Relaxed surfaces of V5B12Os3 (P-6m2)

Miller indices refer to the conventional cell with roughly a = 2.9 Å, c = 23.4 Å. A slab's termination, or an adsorbate's site, needn't be the most stable one. Unless it was free, the lattice is the bulk crystal's, which may come from another functional.

A (0001) slab (12 B, 3 Os and 5 V atoms), relaxed in r2SCAN with the first 12 atoms held:
20
Lattice="2.9375 0 0 -1.4687 2.5439 0 0 0 35.9255" pbc="T T F"
B 1.469 0.848 11.771
B 0 1.696 11.764
V 0 0 13.29
B 1.469 0.848 14.809
B 0 1.696 14.816
V 0 0 16.322
B 1.469 0.848 17.866
B 0 1.696 17.858
V 0 0 19.3
Os 0 1.696 21.42
B 0 0 22.802
B 0 1.696 23.591
V 0 0 7.341
B 1.469 0.848 8.694
B 0 1.696 8.693
V 0 0 10.26
Os 0 0 25.039
B 0 1.696 26.45
B 0 0 27.255
Os 0 1.696 28.552

A (10-15) slab (60 B, 15 Os and 25 V atoms), relaxed in r2SCAN with the first 41 atoms held:
100
Lattice="2.9375 0 0 1.4687 26.7089 0 0 0 27.3001" pbc="T T F"
B 1.469 11.076 11.641
B 2.937 20.117 11.717
V 1.469 21.863 11.698
B 2.937 23.602 11.675
Os 1.469 4.322 11.841
B 2.937 5.941 11.754
B 2.937 9.978 12.011
V 1.469 1.65 12.323
B 1.469 26.687 12.382
B 1.469 16.231 12.505
V 2.937 17.986 12.491
B 1.469 19.72 12.466
Os 2.937 7.903 12.816
B 1.469 6.231 12.875
Os 2.937 11.887 13.045
V 1.469 24.529 13.141
B 2.937 26.291 13.131
B 2.937 15.82 13.247
B 2.937 22.801 13.17
V 1.469 14.155 13.309
B 2.937 9.864 13.878
V 2.937 20.651 13.935
B 1.469 22.391 13.912
B 1.469 4.73 13.991
B 1.469 18.906 13.954
Os 2.937 3.111 14.078
B 1.469 8.767 14.248
V 2.937 0.439 14.56
B 2.937 25.476 14.619
B 2.937 15.019 14.742
V 1.469 16.774 14.728
B 2.937 18.508 14.703
B 2.937 5.02 15.112
Os 1.469 6.691 15.053
Os 1.469 10.676 15.282
B 1.469 21.589 15.407
V 2.937 23.317 15.378
B 1.469 25.079 15.368
V 2.937 12.944 15.546
B 1.469 14.608 15.483
B 1.469 8.653 16.115
B 2.937 8.168 7.466
Os 1.469 6.633 7.58
B 2.937 2.408 7.881
V 1.469 4.007 7.973
B 1.469 8.659 8.237
B 1.469 1.872 8.44
Os 2.937 10.215 8.531
V 2.937 0.183 8.74
B 2.937 25.247 8.677
B 1.469 24.704 9.2
B 1.469 21.382 9.482
B 1.469 7.109 9.584
B 2.937 12.202 9.575
V 2.937 23.049 9.555
Os 2.937 5.444 9.684
B 1.469 11.242 9.726
B 2.937 20.838 10.006
B 1.469 1.162 10.088
V 2.937 2.823 10.078
B 2.937 17.521 10.275
V 1.469 19.189 10.353
Os 1.469 9.077 10.627
B 2.937 7.416 10.652
B 1.469 16.958 10.784
B 2.937 0.763 10.868
Os 1.469 13.069 10.886
B 1.469 24.018 10.887
V 2.937 25.73 10.906
V 2.937 15.344 11.135
Os 1.469 1.928 16.182
B 2.937 17.699 16.212
V 1.469 19.442 16.178
B 2.937 21.169 16.204
B 2.937 3.501 16.325
B 2.937 7.578 16.473
V 2.937 26.031 16.68
B 1.469 13.839 17
V 2.937 15.569 16.964
B 1.469 17.285 16.994
B 1.469 24.397 17.125
B 1.469 3.834 17.236
Os 2.937 5.492 17.267
Os 2.937 9.528 17.488
V 1.469 22.136 17.525
B 2.937 23.818 17.615
V 1.469 11.77 17.76
B 2.937 13.414 17.769
B 2.937 20.471 17.89
V 2.937 18.252 18.327
B 2.937 7.358 18.407
B 1.469 19.919 18.406
B 1.469 6.448 18.616
B 1.469 16.595 18.677
V 1.469 14.4 19.116
B 2.937 16.05 19.199
B 2.937 12.727 19.424
Os 1.469 8.456 19.481
V 2.937 10.55 19.883
B 1.469 12.144 19.954

A (10-14) slab (60 B, 15 Os and 25 V atoms), relaxed in r2SCAN with the first 50 atoms held:
100
Lattice="2.9375 0 0 0 25.5953 0 0 0 28.4553" pbc="T T F"
B 1.469 17.688 11.63
B 0 24.292 11.719
Os 1.469 13.753 11.773
V 0 16.035 11.838
V 0 3.492 11.948
Os 1.469 9.764 11.893
V 1.469 22.561 11.893
B 0 8.103 12.098
B 0 20.824 12.065
B 1.469 1.832 12.153
B 1.469 11.81 12.78
B 1.469 20.493 12.846
B 0 1.502 12.935
V 0 18.768 13.022
V 1.469 25.343 13.099
B 0 10.749 13.245
B 1.469 17.021 13.19
B 0 6.706 13.341
B 0 23.624 13.278
Os 1.469 5.1 13.569
B 0 16.677 13.964
Os 0 12.741 14.108
B 1.469 23.281 14.053
Os 0 8.752 14.228
V 1.469 15.024 14.173
V 0 21.55 14.228
V 1.469 2.481 14.283
B 1.469 7.092 14.433
B 1.469 19.813 14.399
B 0 0.82 14.488
B 0 10.799 15.114
B 0 19.482 15.18
B 1.469 0.491 15.269
V 1.469 17.757 15.357
V 0 24.332 15.433
B 0 16.01 15.524
B 1.469 9.738 15.579
B 1.469 22.613 15.612
B 1.469 5.694 15.675
Os 0 4.089 15.904
B 1.469 15.665 16.299
Os 1.469 11.73 16.442
B 0 22.269 16.388
V 0 14.012 16.507
V 0 1.469 16.617
Os 1.469 7.741 16.562
V 1.469 20.539 16.562
B 0 18.801 16.733
B 0 6.081 16.767
B 1.469 25.404 16.822
B 1.469 3.877 7.469
V 0 5.442 7.566
B 0 3.363 8.081
V 1.469 1.708 8.508
B 0 0.069 8.588
B 0 8.59 8.845
Os 1.469 7.008 9.049
B 1.469 25.169 9.157
V 1.469 4.432 9.638
B 1.469 9.093 9.653
Os 0 10.674 9.707
B 1.469 21.889 9.727
V 0 23.556 9.656
B 0 2.786 9.775
B 0 21.392 10.292
B 1.469 2.46 10.582
B 0 12.747 10.572
V 0 0.745 10.765
B 1.469 11.806 10.826
V 1.469 19.789 10.798
B 0 18.112 10.903
B 1.469 24.638 10.901
B 1.469 7.726 11.079
Os 0 6.092 11.27
B 1.469 9.782 17.419
B 0 24.966 17.547
B 1.469 18.464 17.558
V 0 16.753 17.686
V 1.469 23.312 17.655
Os 1.469 3.208 17.946
B 0 8.76 17.891
B 1.469 15.034 17.875
B 0 4.712 18.163
B 0 21.707 18.164
Os 0 10.789 18.726
B 0 14.68 18.679
B 1.469 21.21 18.731
V 1.469 13.041 18.814
V 0 19.542 18.798
Os 0 6.765 18.871
B 1.469 5.111 19.003
B 1.469 17.926 19.297
B 0 8.72 19.836
V 1.469 15.781 19.933
B 0 17.43 19.866
B 1.469 7.83 20.133
B 0 14.143 20.388
Os 1.469 9.905 20.814
V 0 12.019 21.031
B 1.469 13.609 20.968

A (10-18) slab (72 B, 18 Os and 30 V atoms), relaxed in r2SCAN with the first 43 atoms held:
120
Lattice="2.9375 0 0 0 31.0766 0 0 0 25.7186" pbc="T T F"
Os 0 9.383 10.748
B 0 7.228 11.125
B 1.469 6.077 11.249
B 1.469 13.741 11.159
B 0 17.706 11.228
B 0 2.232 11.283
B 1.469 21.679 11.304
B 0 25.644 11.374
V 1.469 11.541 11.496
V 0 15.458 11.524
Os 1.469 3.877 11.587
V 1.469 19.415 11.587
V 0 23.372 11.65
V 1.469 27.289 11.678
B 0 13.18 11.794
Os 1.469 30.002 11.784
B 1.469 17.156 11.874
B 0 21.118 11.941
B 0 0.525 12.049
B 1.469 25.095 12.02
Os 1.469 7.717 12.671
B 1.469 5.562 13.048
B 0 12.075 13.081
B 1.469 0.566 13.206
B 0 4.411 13.172
B 1.469 16.04 13.151
B 0 20.013 13.227
B 1.469 23.978 13.297
V 0 9.875 13.419
V 1.469 13.792 13.447
Os 0 2.211 13.509
V 0 17.749 13.509
V 1.469 21.706 13.572
V 0 25.623 13.6
B 1.469 11.514 13.717
Os 0 28.336 13.707
B 0 15.49 13.796
B 1.469 19.452 13.863
B 0 23.429 13.943
B 1.469 29.936 13.971
Os 0 6.051 14.594
B 0 3.896 14.97
B 1.469 10.409 15.004
B 1.469 17.205 7.329
B 1.469 9.366 7.441
B 0 21.138 7.381
B 1.469 25.071 7.446
B 0 5.536 7.523
B 0 29.017 7.511
B 0 10.211 7.593
V 1.469 14.979 7.723
B 0 16.55 7.667
V 0 18.815 7.765
B 1.469 20.489 7.757
V 1.469 22.738 7.822
B 0 24.425 7.836
Os 1.469 7.099 7.867
V 0 26.66 7.865
B 1.469 28.374 7.949
V 1.469 30.552 7.936
Os 1.469 2.181 8.108
B 0 3.842 8.117
Os 1.469 10.982 8.961
B 1.469 8.806 9.213
B 0 15.466 9.179
B 1.469 3.874 9.308
B 1.469 19.438 9.27
B 0 23.386 9.336
B 0 7.691 9.352
B 1.469 27.313 9.398
V 0 13.22 9.559
V 1.469 17.166 9.614
Os 0 5.496 9.711
V 0 21.111 9.66
V 1.469 25.046 9.723
V 0 28.936 9.748
Os 0 0.519 9.907
B 1.469 14.874 9.864
B 0 18.851 9.939
B 1.469 22.803 10.003
B 0 26.754 10.072
B 1.469 2.166 10.158
B 1.469 2.737 15.082
B 0 14.365 15.095
B 0 29.98 15.118
B 1.469 18.33 15.168
B 0 22.284 15.224
V 1.469 8.225 15.317
Os 1.469 0.56 15.423
V 0 12.118 15.367
V 1.469 16.067 15.444
V 0 20.024 15.507
V 1.469 23.981 15.505
Os 1.469 26.69 15.542
B 0 9.834 15.679
B 1.469 13.789 15.768
B 0 17.749 15.845
B 1.469 21.731 15.918
B 0 28.266 15.928
Os 1.469 4.41 16.489
B 1.469 2.19 16.889
V 0 6.584 17.126
B 0 8.788 17.138
B 1.469 28.327 17.146
B 0 1.096 17.235
V 1.469 10.499 17.209
Os 0 29.98 17.165
B 1.469 12.74 17.253
V 0 14.442 17.28
B 0 16.703 17.349
V 1.469 18.404 17.35
B 1.469 20.696 17.45
V 0 22.381 17.378
Os 0 25.087 17.351
B 1.469 8.101 17.539
B 0 12.091 17.642
B 1.469 16.048 17.723
B 1.469 26.583 17.696
B 0 20.032 17.802
Os 0 2.948 18.136
